Relaxed surfaces of YTe2Au (P3m1)

Miller indices refer to the conventional cell with roughly a = 4.3 Å, c = 7.2 Å. A slab's termination, or an adsorbate's site, needn't be the most stable one. Unless it was free, the lattice is the bulk crystal's, which may come from another functional.

A (01-13) slab (7 Au, 14 Te and 7 Y atoms), relaxed in r2SCAN+rVV10 with the first 9 atoms held:
28
Lattice="4.4997 0 0 -2.2499 13.5906 0 0 0 28.8211" pbc="T T F"
Y 0 6.702 12.35
Au 0 3.165 13.222
Te 2.25 4.677 13.219
Te 0 11.994 13.612
Y 2.25 10.054 14.337
Au 2.25 6.517 15.209
Te 0 8.029 15.207
Te 0 1.756 15.599
Y 0 13.406 16.324
Te 2.25 2.01 7.652
Y 0 0.236 8.609
Te 0 11.493 8.601
Te 0 5.326 9.699
Au 2.25 10.991 10.101
Y 2.25 3.388 10.313
Au 0 12.735 11.003
Te 0 1.181 11.377
Te 2.25 8.703 11.639
Te 2.25 11.306 17.2
Te 2.25 5.04 17.5
Au 0 8.338 17.834
Y 0 3.172 18.33
Au 0 0.194 18.403
Te 2.25 0.883 19.742
Y 2.25 6.752 19.971
Au 2.25 3.484 20.354
Te 0 8.767 20.372
Te 0 4.769 21.283

A (01-13) slab (10 Au, 20 Te and 10 Y atoms), relaxed in r2SCAN+rVV10 with the first 8 atoms held:
40
Lattice="4.4997 0 0 -2.2499 13.5906 0 0 0 34.7828" pbc="T T F"
Te 0 1.756 15.599
Y 0 13.406 16.324
Au 0 9.869 17.197
Te 2.25 11.381 17.194
Te 2.25 5.108 17.586
Y 0 3.168 18.312
Te 2.25 1.142 19.181
Au 2.25 13.221 19.184
Te 2.25 1.987 7.652
Y 0 0.212 8.592
Te 0 11.479 8.591
Te 0 5.238 9.591
Au 2.25 10.982 10.079
Y 2.25 3.329 10.333
Au 0 12.7 11.016
Te 0 1.116 11.374
Te 2.25 8.674 11.569
Y 0 6.646 12.184
Au 0 3.158 13.117
Te 2.25 4.669 13.244
Te 0 11.968 13.644
Y 2.25 9.979 14.292
Au 2.25 6.541 15.172
Te 0 8.017 15.214
Te 0 8.424 19.517
Y 2.25 6.584 20.245
Au 2.25 3.297 20.792
Te 0 4.657 21.468
Te 2.25 11.677 21.542
Y 0 9.636 22.261
Te 2.25 7.635 23.182
Te 2.25 1.59 23.323
Au 0 4.775 24.091
Y 2.25 13.263 24.141
Au 2.25 10.225 24.27
Te 0 10.872 25.608
Y 2.25 3.139 25.949
Au 0 13.49 26.125
Te 0 5.117 26.636
Te 0 1.111 27.145

A (01-12) slab (6 Au, 12 Te and 6 Y atoms), relaxed in r2SCAN+rVV10 with the first 8 atoms held:
24
Lattice="4.4997 0 0 0 10.4296 0 0 0 29.0577" pbc="T T F"
Te 2.25 7.864 12.829
Y 0 5.821 13.171
Au 0 2.183 13.354
Te 2.25 3.667 13.639
Te 0 0.347 15.419
Y 2.25 8.734 15.761
Au 2.25 5.095 15.943
Te 0 6.579 16.229
Te 2.25 2.162 7.664
Te 2.25 8.381 7.771
Y 0 0.22 8.236
Au 0 7.53 9.122
Te 0 5.03 10.239
Au 2.25 9.006 10.386
Y 2.25 2.929 10.567
Te 0 0.646 11.118
Te 2.25 3.084 17.858
Y 0 0.943 18.365
Au 0 6.037 18.824
Te 2.25 9.186 18.796
Au 2.25 0.862 20.495
Y 2.25 4.074 20.663
Te 0 6.003 21.391
Te 0 1.893 21.598
